Relaxed structures from a DFT study of the aqueous equilibrium [VO2(H3PO4)(H2O)3]⁺ ⇌ [VO2(H2PO4)(H2O)3] + H⁺; ligand, in any protonation state: phosphate

They can include metastable forms and fragments. Learned potentials proposed many of the starting structures.

A dissolved species (9 H, 9 O, 1 P and 1 V atoms, charge +1, singlet), relaxed in B3LYP-D4 in a continuum of water:
20
pbc="F F F"
V -0.773 0.955 -0.047
O -0.438 -0.111 -1.522
P 0.316 -1.396 -1.972
O 0.016 -2.524 -0.91
O 0.022 -1.859 -3.337
O 1.826 -0.922 -1.739
O -0.043 -0.872 1.245
O -1.171 2.302 -0.721
O 1.321 1.213 -0.059
O -2.312 0.296 0.488
O -0.424 1.883 1.768
H 0.006 -2.162 0.015
H 2.522 -1.579 -1.916
H 0.828 -0.805 1.671
H -0.665 -1.124 1.949
H 1.821 0.518 -0.541
H 1.752 1.341 0.803
H -3.123 0.819 0.347
H -0.94 2.696 1.914
H -0.54 1.332 2.563

A dissolved species (7 H, 8 O, 1 P and 1 V atoms, charge +1, singlet), relaxed in B3LYP-D4 in a continuum of water:
17
pbc="F F F"
V 0.515 -0.282 -0.968
O -0.815 0.878 -0.488
P -1.354 1.739 0.697
O -2.043 2.972 0.285
O -0.051 1.934 1.579
O -2.346 0.821 1.522
O 0.26 -0.508 -2.482
O -0.6 -1.614 0.137
O 1.814 -1.841 -0.601
O 1.899 0.76 -0.793
H -0.155 2.505 2.361
H -1.96 0.001 1.882
H -0.405 -2.568 0.151
H -1.568 -1.519 0.083
H 2.751 -1.635 -0.771
H 1.634 -2.696 -1.033
H 2.425 1.054 -1.562

A dissolved species (9 H, 9 O, 1 P and 1 V atoms, charge +1, singlet), relaxed in B3LYP-D4 in a continuum of water:
20
pbc="F F F"
V 0.709 -0.646 -0.088
O 0.847 1.056 0.317
P -0.12 2.375 0.164
O 0.806 3.563 0.66
O -0.386 2.434 -1.314
O -1.245 2.222 1.126
O -0.068 -2.423 -0.74
O 2.177 -1.076 -0.389
O 0.75 -1.385 1.771
O -1.421 -0.47 0.617
O 0.08 -0.031 -1.878
H 1.517 3.817 0.044
H -0.906 -2.761 -0.377
H -0.184 0.957 -1.856
H 0.546 -3.174 -0.813
H -1.605 0.454 0.921
H 1.366 -2.108 1.987
H -0.114 -1.579 2.179
H -2.115 -0.684 -0.029
H -0.634 -0.541 -2.301

A dissolved species (7 H, 8 O, 1 P and 1 V atoms, charge +1, singlet), relaxed in B3LYP-D4 in a continuum of water:
17
pbc="F F F"
V -0.762 0.343 -0.178
O 1.854 2.54 -1.823
P 1.471 1.388 -0.998
O 0.555 1.647 0.264
O 0.447 0.35 -1.629
O 2.753 0.598 -0.524
O -1.992 1.168 -0.653
O -1.585 -1.356 -0.813
O -1.337 0.357 1.727
O 0.722 -1.156 0.679
H 2.536 -0.161 0.057
H -2.367 -1.342 -1.396
H -1.106 -2.192 -0.959
H -0.714 0.273 2.473
H -2.064 0.945 2.005
H 0.92 -1.955 0.164
H 0.667 -1.448 1.605

A dissolved species (7 H, 8 O, 1 P and 1 V atoms, charge +1, singlet), relaxed in B3LYP-D4 in a continuum of water:
17
pbc="F F F"
V 0.492 -0.266 -1.1
O -0.79 0.882 -0.5
P -1.138 1.749 0.751
O -0.907 3.194 0.596
O -0.288 1.031 1.881
O -2.667 1.484 1.059
O 0.137 -0.56 -2.58
O -0.699 -1.701 -0.178
O 1.883 -1.692 -0.65
O 1.848 0.84 -1.128
H -0.294 1.467 2.752
H -2.92 0.552 1.189
H -0.82 -1.634 0.787
H -0.593 -2.646 -0.389
H 1.703 -2.417 -0.026
H 2.792 -1.383 -0.491
H 2.262 1.1 -1.973

A dissolved species (9 H, 9 O, 1 P and 1 V atoms, charge +1, singlet), relaxed in B3LYP-D4 in a continuum of water:
20
pbc="F F F"
V 0.421 0.574 -1.079
O -1.026 0.878 0.229
P -2.103 -0.089 0.666
O -1.498 -1.203 1.571
O -3.273 0.569 1.449
O -2.863 -0.701 -0.555
O -0.355 -0.557 -1.935
O 1.689 1.477 0.489
O 0.898 -1.258 0.493
O 2.29 -0.015 -1.729
O 0.348 1.928 -1.919
H -0.54 -1.388 1.321
H -3.08 0.891 2.35
H -2.274 -0.881 -1.322
H 1.632 2.447 0.503
H 1.54 1.194 1.406
H 1.668 -1.161 1.079
H 1.06 -2.072 -0.014
H 3.034 0.344 -1.213
H 2.432 -0.976 -1.79

A dissolved species (7 H, 8 O, 1 P and 1 V atoms, charge +1, singlet), relaxed in B3LYP-D4 in a continuum of water:
17
pbc="F F F"
V 0.223 -1.234 0.294
O 0.344 0.703 0.606
P -0.67 1.808 0.758
O -0.342 3.037 -0.142
O -2.112 1.311 0.451
O -0.757 2.397 2.197
O -1.388 -1.316 0.357
O 0.414 -3.018 -0.717
O 1.46 -0.641 -1.277
O 0.836 -1.789 1.656
H -0.137 2.856 -1.08
H -2.182 0.324 0.374
H 0.032 2.851 2.547
H -0.03 -3.085 -1.581
H 1.314 -3.371 -0.837
H 1.482 0.307 -1.494
H 1.513 -1.138 -2.111

A dissolved species (7 H, 8 O, 1 P and 1 V atoms, charge +1, singlet), relaxed in B3LYP-D4 in a continuum of water:
17
pbc="F F F"
V -0.597 0.2 1.064
O 0.258 0.873 -0.42
P 1.442 0.546 -1.375
O 2.65 1.312 -0.725
O 1.2 1.333 -2.718
O 1.608 -0.922 -1.545
O -1.704 1.534 1.332
O -0.2 -1.602 0.212
O 0.411 0.31 2.24
O -2.036 -1.031 1.841
H 3.508 1.23 -1.179
H -2.821 -0.608 2.234
H -2.485 1.621 0.748
H 0.591 0.909 -3.351
H 0.531 -1.563 -0.483
H -0.01 -2.349 0.808
H -2.346 -1.792 1.318

A dissolved species (9 H, 9 O, 1 P and 1 V atoms, charge +1, singlet), relaxed in B3LYP-D4 in a continuum of water:
20
pbc="F F F"
V 1.162 -0.634 -0.687
O -0.641 0.292 0.181
P -0.754 1.415 1.159
O -1.912 2.422 0.825
O -1.072 0.981 2.633
O 0.576 2.22 1.289
O 2.123 -1.561 -1.56
O -0.485 -2.076 -0.99
O 1.261 -1.696 1.071
O 0.405 0.35 -2.324
O 2.085 0.574 -0.114
H -1.941 2.746 -0.094
H -1.892 0.471 2.768
H 1.324 1.741 0.817
H -0.482 -2.558 -1.833
H -1.377 -1.704 -0.887
H 1.155 -1.175 1.886
H 0.63 -2.436 1.128
H -0.431 0.816 -2.145
H 0.266 -0.188 -3.122

A dissolved species with 12 outer waters (33 H, 21 O, 1 P and 1 V atoms, charge +1, singlet), relaxed in B3LYP-D4 in a continuum of water:
56
pbc="F F F"
V -0.934 0.759 -1.336
O -1.966 0.519 0.288
P -2.226 -0.525 1.358
O -1.069 -1.585 1.356
O -2.304 0.163 2.746
O -3.553 -1.281 1.165
O -1.166 -0.741 -1.929
O -0.038 2.223 -0.045
O 0.904 -0.591 0.185
O 0.816 0.992 -2.324
O -1.88 1.723 -2.185
H -0.209 -1.28 0.854
H -1.548 0.866 2.842
H -3.611 -1.733 0.194
H 0.903 2.473 -0.188
H -0.181 2.107 0.928
H 1.426 -0.225 0.943
H 1.503 -1.139 -0.345
H 1.525 1.543 -1.878
H 1.246 0.127 -2.629
O 1.827 0.231 2.584
H 2.719 0.44 2.898
H 1.523 -0.563 3.094
O 1.898 -1.242 -3.135
H 2.824 -1.324 -2.859
H 1.426 -1.993 -2.704
O -1.571 -4.37 1.64
H -1.342 -3.42 1.617
H -0.753 -4.82 1.901
O -0.369 1.822 2.668
H 0.484 1.335 2.781
H -0.347 2.611 3.267
O -3.551 -2.245 -1.139
H -3.099 -3.137 -1.114
H -2.903 -1.671 -1.597
O -2.15 -4.543 -1.059
H -1.324 -4.191 -1.451
H -1.947 -4.592 -0.094
O 2.286 4.586 -2.921
H 1.711 4.067 -3.537
H 3.089 4.785 -3.426
O -0.432 4.009 4.279
H 0.114 4.744 3.957
H -0.111 3.844 5.18
O 0.571 -1.874 3.758
H 1.017 -2.735 3.752
H -0.1 -1.934 3.052
O 0.579 2.977 -4.365
H 0.92 2.644 -5.21
H 0.586 2.201 -3.767
O 2.427 2.656 -1.062
H 3.319 2.419 -0.77
H 2.509 3.418 -1.699
O 0.226 -3.07 -1.831
H -0.32 -2.253 -1.734
H 0.624 -3.211 -0.958

A dissolved species with 12 outer waters (33 H, 21 O, 1 P and 1 V atoms, charge +1, singlet), relaxed in B3LYP-D4 in a continuum of water:
56
pbc="F F F"
V -0.9 0.909 -0.911
O -0.842 -0.329 -2.321
P -0.379 -1.783 -2.612
O -1.066 -2.73 -1.553
O -0.68 -2.244 -3.989
O 1.165 -1.733 -2.275
O -0.718 -1.112 0.469
O -0.955 2.233 -1.744
O 1.145 0.572 -0.794
O -2.553 0.724 -0.366
O -0.412 1.932 0.765
H -1.061 -2.284 -0.653
H 1.587 -2.567 -1.847
H 0.122 -1.495 0.822
H -1.352 -1.066 1.218
H 1.4 -0.246 -1.279
H 1.527 0.488 0.132
H -3.148 1.547 -0.474
H -1.026 2.721 0.918
H -0.334 1.454 1.643
O -0.34 -4.957 -4.356
H 0.267 -5.09 -5.1
H -0.454 -3.979 -4.287
O 2.168 -3.766 -1.105
H 3.1 -3.94 -1.31
H 1.654 -4.573 -1.407
O -2.621 -0.359 2.29
H -2.925 0.115 1.49
H -3.374 -0.884 2.601
O -1.911 4.053 1.079
H -1.237 4.77 0.909
H -2.205 4.179 1.995
O 1.814 3.676 0.262
H 2.576 3.349 0.791
H 1.131 2.988 0.382
O 2.155 0.197 1.638
H 2.187 -0.785 1.563
H 1.413 0.361 2.256
O -3.857 2.95 -0.543
H -3.247 3.482 0.022
H -4.708 2.948 -0.078
O 3.856 2.386 1.66
H 4.019 2.66 2.575
H 3.352 1.544 1.731
O 0.757 -5.822 -2.009
H 0.014 -6.053 -1.43
H 0.341 -5.522 -2.859
O 1.579 -2.439 1.24
H 1.825 -2.988 0.458
H 1.493 -3.055 1.983
O -0.223 0.72 3.103
H -0.265 1.346 3.843
H -1.103 0.282 3.062
O 0.097 5.768 0.568
H 0.827 5.098 0.526
H 0.323 6.349 1.31

A dissolved species with 12 outer waters (33 H, 21 O, 1 P and 1 V atoms, charge +1, singlet), relaxed in B3LYP-D4 in a continuum of water:
56
pbc="F F F"
V -0.698 0.8 -1.189
O -0.509 0.053 -2.902
P 0.06 -1.212 -3.608
O -0.545 -2.476 -2.866
O -0.231 -1.263 -5.056
O 1.6 -1.171 -3.258
O -0.322 -1.43 -0.437
O -0.792 2.318 -1.578
O 1.4 0.649 -1.188
O -2.374 0.364 -0.913
O -0.373 1.207 0.72
H -0.553 -2.319 -1.88
H 2.042 -2.04 -2.892
H 0.608 -1.605 -0.221
H -0.832 -1.778 0.35
H 1.718 0.051 -1.9
H 1.828 0.337 -0.332
H -3.012 1.17 -0.881
H -0.096 2.138 0.98
H -0.135 0.547 1.436
O 3.478 2.307 1.649
H 2.678 2.85 1.556
H 3.797 2.492 2.546
O 0.183 3.702 1.192
H 0.615 4.012 2.003
H 0.757 3.98 0.431
O 0.269 -0.522 2.596
H 0.162 -0.207 3.506
H -0.406 -1.236 2.456
O -3.878 2.437 -0.766
H -3.385 3.096 -0.208
H -4.689 2.235 -0.274
O 2.741 -3.214 -2.318
H 2.968 -3.02 -1.366
H 2.138 -3.973 -2.294
O 2.542 -0.182 1.038
H 1.82 -0.364 1.679
H 2.968 0.656 1.346
O -2.526 4.244 0.75
H -1.565 4.093 0.9
H -2.582 5.132 0.364
O 3.443 -2.639 0.211
H 3.171 -1.743 0.522
H 3.059 -3.254 0.854
O -1.557 -2.293 1.754
H -1.593 -3.272 1.874
H -2.479 -1.975 1.586
O -1.627 -5.018 2.087
H -1.278 -5.495 1.317
H -1.073 -5.315 2.826
O -3.866 -1.113 0.957
H -4.489 -1.698 0.499
H -3.378 -0.65 0.241
O 1.487 4.205 -1.122
H 0.929 3.568 -1.602
H 2.383 3.836 -1.176

A dissolved species (6 H, 8 O, 1 P and 1 V atoms, singlet), relaxed in B3LYP-D4 in a continuum of water:
16
pbc="F F F"
V 0.744 -1.314 0.558
O -0.168 0.036 -0.51
P -1.03 1.287 -0.347
O -0.015 2.48 -0.613
O -1.75 1.376 0.955
O -2.104 1.334 -1.514
O 1.991 -1.188 1.565
O -0.659 -0.799 1.989
O 0.326 -2.855 0.41
O 2.008 -1.223 -1.108
H -0.396 3.373 -0.535
H -1.739 1.327 -2.417
H -0.305 -0.714 2.889
H -1.161 0.044 1.784
H 1.556 -1.26 -1.969
H 2.703 -1.904 -1.136

A dissolved species (8 H, 9 O, 1 P and 1 V atoms, singlet), relaxed in B3LYP-D4 in a continuum of water:
19
pbc="F F F"
V 0.255 1.418 -0.391
O 1.255 0.033 0.518
P 1.097 -1.355 1.119
O 2.147 -1.358 2.317
O -0.273 -1.746 1.555
O 1.68 -2.336 0.005
O 0.501 2.676 0.581
O -0.73 -0.27 -1.628
O 1.211 1.655 -1.665
O -1.438 0.628 0.908
O -1.448 2.306 -1.234
H -1.358 3.258 -1.411
H 2.089 -2.13 2.907
H -1.711 1.892 -2.074
H -1.168 -0.99 -1.148
H 1.536 -3.283 0.181
H -0.095 -0.7 -2.222
H -1.246 -0.293 1.211
H -2.302 0.596 0.47

A dissolved species (4 H, 7 O, 1 P and 1 V atoms, singlet), relaxed in B3LYP-D4 in a continuum of water:
13
pbc="F F F"
V -0.135 -1.229 -0.781
O 0.259 -0.345 0.766
P 0.198 1.079 1.401
O -1.131 1.778 0.894
O 1.413 1.799 0.678
O 0.237 1.094 2.872
O -0.771 -0.201 -1.779
O 1.335 -1.903 -1.462
O -1.276 -2.519 -0.439
H 1.596 2.705 0.988
H -2.192 -2.497 -0.772
H 1.72 -1.572 -2.295
H -1.251 1.811 -0.073

A dissolved species (4 H, 7 O, 1 P and 1 V atoms, singlet), relaxed in B3LYP-D4 in a continuum of water:
13
pbc="F F F"
V 0.762 -0.173 -0.644
O -0.104 -0.769 1.005
P 0.241 0.524 1.827
O 0.991 1.23 0.626
O 0.986 0.367 3.088
O -1.097 1.323 2.125
O -0.429 -1.676 -1.329
O 0.467 0.795 -2.075
O 2.184 -0.804 -0.827
H -1.673 1.476 1.355
H -1.155 -1.95 -0.741
H -0.386 1.261 -2.18
H -0.787 -1.604 -2.231

A dissolved species with 12 outer waters (28 H, 19 O, 1 P and 1 V atoms, singlet), relaxed in B3LYP-D4 in a continuum of water:
49
pbc="F F F"
V 0.337 -2.612 -0.345
O 0.784 -1.341 0.89
P 0.577 0.181 1.179
O -0.821 0.608 0.63
O 1.681 0.885 0.316
O 0.683 0.434 2.647
O -0.328 -1.867 -1.583
O 1.764 -3.445 -0.843
O -0.802 -3.711 0.379
H 1.532 1.864 0.036
H -1.811 -3.529 0.296
H 2.279 -3.129 -1.685
H -0.903 1.163 -0.279
O 0.301 4.647 1.588
H -0.535 5.089 1.376
H 0.079 4.002 2.31
O 1.853 1.566 -3.819
H 0.981 1.113 -3.756
H 1.694 2.459 -3.476
O 3.186 0.024 -1.976
H 2.68 0.169 -1.152
H 2.747 0.615 -2.636
O -0.53 0.222 -3.44
H -1.188 0.038 -4.128
H -0.464 -0.595 -2.9
O -1.021 1.985 -1.42
H -0.875 1.415 -2.216
H -0.223 2.553 -1.333
O 1.233 3.271 -0.481
H 1.99 3.734 -0.872
H 0.905 3.837 0.279
O 3.06 -2.509 -2.828
H 2.531 -2.525 -3.641
H 3.102 -1.548 -2.553
O -0.206 2.85 3.576
H -1.155 2.746 3.743
H 0.095 1.964 3.259
O -3.019 -0.769 1.643
H -2.326 -0.216 1.217
H -3.793 -0.193 1.736
O -1.322 -1.141 3.893
H -0.585 -0.578 3.573
H -2.014 -1.02 3.209
O -3.302 -3.124 0.309
H -3.625 -2.957 -0.59
H -3.281 -2.235 0.752
O -0.546 -3.762 3.288
H -0.593 -3.791 2.314
H -0.804 -2.838 3.515

A dissolved species with 12 outer waters (28 H, 19 O, 1 P and 1 V atoms, singlet), relaxed in B3LYP-D4 in a continuum of water:
49
pbc="F F F"
V -2.138 -0.407 -1.343
O -1.871 1.056 -0.305
P -0.94 1.87 0.659
O -0.848 3.307 0.057
O 0.49 1.247 0.569
O -1.498 1.888 2.043
O -2.844 0.066 -2.693
O -0.58 -1.108 -1.661
O -3.165 -1.548 -0.541
H 0.796 0.552 1.333
H -2.772 -2.011 0.308
H 0.045 -0.776 -2.417
H -0.468 3.379 -0.909
O 0.167 3.468 -2.267
H 0.998 2.959 -2.13
H -0.328 2.926 -2.933
O 2.139 1.622 -1.624
H 1.666 1.448 -0.779
H 3.073 1.741 -1.397
O 1.174 -0.314 2.356
H 0.301 -0.6 2.724
H 1.618 -1.129 1.998
O -0.95 1.781 -4.128
H -1.737 1.346 -3.75
H -0.247 1.101 -4.024
O 2.343 -2.539 1.364
H 1.609 -2.861 0.785
H 3.072 -2.33 0.76
O 0.982 -0.104 -3.395
H 1.558 0.464 -2.827
H 1.569 -0.706 -3.918
O -2.123 -2.701 1.482
H -1.277 -2.981 1.063
H -1.88 -2.009 2.145
O -1.415 -0.675 3.175
H -1.592 0.212 2.787
H -1.38 -0.515 4.148
O -0.207 2.443 4.405
H -0.615 2.281 3.52
H 0.749 2.405 4.248
O 0.13 -3.243 -0.054
H 0.118 -4.07 -0.559
H -0.071 -2.529 -0.702
O -1.114 0.223 5.768
H -0.381 -0.196 6.245
H -0.727 1.043 5.37
O 2.476 -1.833 -4.878
H 2.861 -1.422 -5.668
H 3.233 -2.222 -4.411

A dissolved species with 12 outer waters (30 H, 20 O, 1 P and 1 V atoms, singlet), relaxed in B3LYP-D4 in a continuum of water:
52
pbc="F F F"
V 2.016 0.842 0.041
O 0.77 1.828 -1.077
P -0.746 2.083 -1.03
O -0.994 3.411 -1.828
O -1.265 2.165 0.38
O -1.468 0.954 -1.859
O 3.535 1.334 0.192
O 1.206 2.043 1.489
O 1.794 -0.512 0.916
O 2.291 -0.156 -1.72
H -1.977 3.695 -1.854
H -0.955 0.071 -1.99
H 1.269 1.635 2.415
H 0.242 2.185 1.303
H 1.435 -0.591 -1.989
H 2.98 -0.889 -1.658
O -0.875 -2.756 -4.231
H -0.455 -3.631 -4.247
H -1.827 -2.943 -4.248
O -4.278 1.365 -1.771
H -3.356 1.069 -1.905
H -4.517 0.997 -0.886
O 1.319 0.969 3.862
H 0.415 0.572 3.989
H 1.928 0.215 3.839
O -3.518 3.971 -1.893
H -3.798 4.463 -1.106
H -3.906 3.059 -1.79
O -0.144 -1.211 -2.127
H -0.416 -1.81 -2.868
H -0.315 -1.683 -1.274
O 3.813 -2.346 1.217
H 3.584 -3.158 1.693
H 3.012 -1.774 1.244
O -1.208 0.04 4.118
H -1.59 -0.03 3.205
H -1.283 -0.85 4.493
O -4.784 0.263 0.721
H -5.236 -0.591 0.655
H -3.873 0.048 1.045
O 4.123 -2.038 -1.485
H 4.061 -2.298 -0.534
H 3.91 -2.839 -1.988
O -2.193 -0.083 1.57
H -1.837 0.735 1.14
H -1.68 -0.818 1.163
O -0.486 -1.985 0.449
H 0.353 -1.544 0.719
H -0.442 -2.886 0.803
O 5.465 -0.101 1.759
H 5.026 -0.972 1.692
H 4.872 0.481 1.244

A dissolved species with 12 outer waters (30 H, 20 O, 1 P and 1 V atoms, singlet), relaxed in B3LYP-D4 in a continuum of water:
52
pbc="F F F"
V 0.34 -0.621 0.046
O -0.974 0.493 -0.777
P -2.198 1.399 -0.521
O -1.713 2.896 -0.604
O -2.869 1.079 0.784
O -3.181 1.221 -1.72
O 1.661 -0.259 0.908
O -0.897 -0.483 1.669
O 0.217 -2.232 -0.124
O 1.29 -0.234 -1.704
H -1.2 3.25 0.234
H -2.735 1.231 -2.658
H -0.495 -0.173 2.533
H -1.722 0.049 1.507
H 0.744 -0.457 -2.511
H 2.179 -0.699 -1.796
O 2.171 -1.57 3.31
H 2.219 -1.153 2.422
H 3.086 -1.637 3.624
O 0.429 -3.649 2.465
H 1.072 -3.02 2.852
H 0.258 -3.274 1.582
O -0.321 -0.897 -3.729
H -0.793 -1.66 -3.299
H 0.09 -1.253 -4.531
O -2.607 2.689 2.995
H -2.266 2.126 3.707
H -2.76 2.075 2.237
O 0.27 0.28 3.927
H 0.989 -0.397 3.952
H -0.227 0.187 4.753
O -1.534 -2.826 -2.27
H -1.42 -3.741 -2.569
H -0.97 -2.744 -1.472
O 1.522 2.227 2.312
H 1.691 1.512 1.667
H 1.093 1.743 3.047
O 3.595 -1.488 -1.814
H 3.363 -2.321 -1.329
H 3.845 -1.768 -2.707
O 2.701 -3.585 -0.319
H 2.577 -4.427 -0.784
H 1.796 -3.226 -0.202
O -0.576 3.767 1.484
H -1.258 3.491 2.145
H 0.223 3.231 1.724
O -1.986 1.285 -3.966
H -1.391 0.496 -3.953
H -1.393 2.056 -3.795
O -0.435 3.388 -3.093
H -0.835 3.359 -2.198
H -0.664 4.262 -3.443

A dissolved species with 12 outer waters (32 H, 21 O, 1 P and 1 V atoms, singlet), relaxed in B3LYP-D4 in a continuum of water:
55
pbc="F F F"
V 0.905 1.418 -0.991
O 2.066 0.587 0.323
P 2.062 -0.375 1.512
O 3.417 -0.089 2.249
O 0.854 -0.203 2.402
O 2.198 -1.859 0.998
O 1.501 2.906 -0.933
O -0.311 -0.56 -0.822
O 1.539 0.733 -2.333
O -0.368 1.73 0.858
O -0.816 2.033 -1.842
H -1.125 2.959 -1.594
H 3.57 -0.634 3.097
H -1.622 1.458 -1.927
H -0.791 -0.798 0.008
H 1.35 -2.439 0.898
H 0.334 -1.275 -0.938
H -0.027 1.151 1.578
H -1.324 1.483 0.756
O -2.95 0.906 0.645
H -3.145 0.788 -0.314
H -3.668 1.448 1.004
O -1.535 -1.318 1.536
H -2.19 -0.598 1.418
H -0.772 -0.915 2.008
O 3.691 -1.5 4.41
H 4.157 -1.026 5.115
H 2.741 -1.539 4.697
O 0.177 -3.397 0.666
H -0.61 -2.863 0.89
H 0.133 -3.536 -0.315
O 0.229 -0.38 -4.544
H -0.055 0.36 -5.102
H 0.706 0.039 -3.793
O 0.294 -3.655 -2.081
H 1.084 -3.07 -2.159
H -0.431 -3.14 -2.485
O -1.54 4.47 -1.198
H -2.503 4.575 -1.167
H -1.235 4.563 -0.259
O 0.996 -1.522 4.8
H 0.852 -1.008 3.968
H 0.672 -0.95 5.512
O -1.711 -1.59 -2.971
H -1.124 -1.203 -3.662
H -1.286 -1.269 -2.144
O -0.496 4.441 1.32
H -0.405 3.459 1.279
H -1.114 4.608 2.047
O 2.494 -1.932 -1.953
H 2.598 -1.919 -0.982
H 2.227 -1.015 -2.174
O -3.106 0.625 -2.096
H -2.826 -0.207 -2.547
H -3.764 1.045 -2.669

A dissolved species with 12 outer waters (32 H, 21 O, 1 P and 1 V atoms, singlet), relaxed in B3LYP-D4 in a continuum of water:
55
pbc="F F F"
V 0.535 0.555 0.088
O 1.653 -0.609 1.118
P 1.684 -1.978 1.826
O 2.906 -1.951 2.809
O 0.378 -2.292 2.502
O 2.132 -3.081 0.802
O 0.868 1.966 0.825
O -0.48 -1.294 -0.684
O 1.385 0.573 -1.298
O -0.919 0.012 1.771
O -1.206 1.265 -0.643
H -1.197 2.26 -0.85
H 2.908 -1.185 3.488
H -1.529 0.827 -1.478
H -0.986 -1.914 -0.107
H 1.408 -3.672 0.349
H 0.118 -1.852 -1.203
H -0.625 -0.839 2.176
H -1.821 -0.142 1.452
O -1.587 -3.216 0.902
H -0.976 -2.971 1.641
H -2.478 -3.279 1.277
O 0.515 0.046 -3.892
H 0.891 0.207 -2.999
H 0.822 -0.842 -4.134
O 0.444 -4.545 -0.402
H -0.426 -4.249 -0.056
H 0.494 -4.208 -1.332
O -2.477 4.917 0.861
H -2.016 4.315 1.497
H -3.418 4.701 0.946
O -2.737 3.066 -3.559
H -2.579 2.099 -3.45
H -3.699 3.171 -3.503
O -1.268 3.764 -1.32
H -1.862 3.667 -2.102
H -1.784 4.238 -0.624
O 2.799 -1.867 -1.775
H 2.371 -0.995 -1.654
H 2.745 -2.275 -0.889
O -1.025 3.248 2.486
H -1.553 2.533 2.871
H -0.381 2.787 1.906
O 2.885 -0.031 4.518
H 3.757 0.109 4.918
H 2.665 0.821 4.053
O 2.274 2.271 3.237
H 1.659 2.808 3.761
H 1.807 2.129 2.386
O -2.028 0.425 -3.058
H -1.157 0.184 -3.469
H -2.601 -0.349 -3.16
O 0.899 -3.502 -2.896
H 0.21 -2.964 -3.316
H 1.601 -2.864 -2.613

A dissolved species with 12 outer waters (32 H, 21 O, 1 P and 1 V atoms, singlet), relaxed in B3LYP-D4 in a continuum of water:
55
pbc="F F F"
V 0.789 0.084 -2.919
O -0.919 0.422 -2.075
P -1.626 -0.248 -0.884
O -0.801 0.102 0.404
O -3.071 0.108 -0.774
O -1.48 -1.822 -1.076
O 0.359 0.044 -4.464
O 2.791 0.284 -3.267
O 0.92 -1.469 -2.43
O 0.794 2.357 -3.052
O 1.515 0.947 -0.885
H -1.266 0.594 1.259
H -0.621 -2.054 -1.499
H 3.373 0.087 -2.485
H 3.085 1.143 -3.685
H -0.112 2.697 -3.31
H 0.954 2.666 -2.146
H 0.874 0.694 -0.191
H 2.39 0.589 -0.622
O -1.065 -0.392 4.408
H -1.479 -0.342 5.282
H -1.207 -1.323 4.077
O -3.672 2.482 -2.07
H -3.477 1.642 -1.593
H -3.773 3.147 -1.372
O 2.529 -2.557 -0.419
H 1.993 -2.336 0.381
H 1.944 -2.289 -1.16
O 3.152 2.647 -4.43
H 2.275 2.836 -4.023
H 3.768 3.267 -4.01
O 3.947 -0.331 -0.928
H 3.585 -1.222 -0.666
H 4.859 -0.281 -0.606
O 0.848 -1.823 1.641
H 0.283 -1.192 1.147
H 1.239 -1.275 2.363
O 1.636 -0.288 3.799
H 0.71 -0.217 4.131
H 1.886 0.616 3.555
O -4.356 0.819 1.525
H -4.874 1.619 1.345
H -3.971 0.557 0.654
O -1.63 3.159 -3.783
H -2.352 2.924 -3.145
H -1.727 4.111 -3.94
O -1.811 1.203 2.354
H -1.605 0.649 3.152
H -2.789 1.132 2.202
O -1.238 -2.797 3.226
H -0.489 -2.587 2.622
H -0.919 -3.538 3.79
O -0.392 -4.875 4.886
H 0.458 -4.676 5.309
H -0.232 -5.7 4.401

A dissolved species with 12 outer waters (32 H, 21 O, 1 P and 1 V atoms, singlet), relaxed in B3LYP-D4 in a continuum of water:
55
pbc="F F F"
V -0.797 -0.181 -0.351
O -2.5 -0.363 0.555
P -2.899 -1.094 1.848
O -2.316 -0.182 3.001
O -4.348 -1.385 2
O -2.095 -2.471 1.902
O -1.16 -0.797 -1.798
O 0.886 0.814 -0.888
O -0.004 -1.364 0.437
O -1.686 1.748 -1.03
O -0.417 1.209 1.539
H -2.512 -0.476 3.964
H -1.183 -2.378 1.545
H 1.721 0.277 -1.018
H 0.757 1.382 -1.705
H -1.195 2.06 -1.826
H -1.663 2.503 -0.393
H -0.956 0.838 2.266
H 0.526 1.168 1.852
O 3.773 -3.773 2.242
H 3.358 -2.931 1.94
H 4.097 -3.58 3.135
O -1.482 3.629 0.954
H -0.812 4.305 0.77
H -0.985 2.864 1.333
O 2.607 -1.427 1.353
H 2.962 -1.171 0.469
H 1.649 -1.545 1.168
O 3.122 -0.575 -1.206
H 3.883 -0.039 -1.477
H 3.011 -1.281 -1.902
O 1.331 4.75 -3.316
H 0.773 5.464 -2.97
H 2.171 4.846 -2.839
O -5.187 -2.108 4.51
H -4.982 -1.857 3.575
H -6.001 -1.632 4.73
O -2.917 -0.914 5.392
H -2.312 -1.586 5.744
H -3.768 -1.392 5.207
O 0.191 2.269 -2.957
H 0.602 3.155 -3.096
H 0.272 1.769 -3.809
O 2.648 -2.504 -3.004
H 1.776 -2.261 -3.403
H 3.269 -2.532 -3.748
O 2.125 1.052 2.447
H 2.711 1.698 2.026
H 2.408 0.174 2.09
O 0.385 0.746 -5.212
H 1.257 0.812 -5.629
H 0.348 -0.168 -4.839
O 0.204 -1.713 -3.969
H -0.313 -2.392 -4.429
H -0.332 -1.462 -3.178
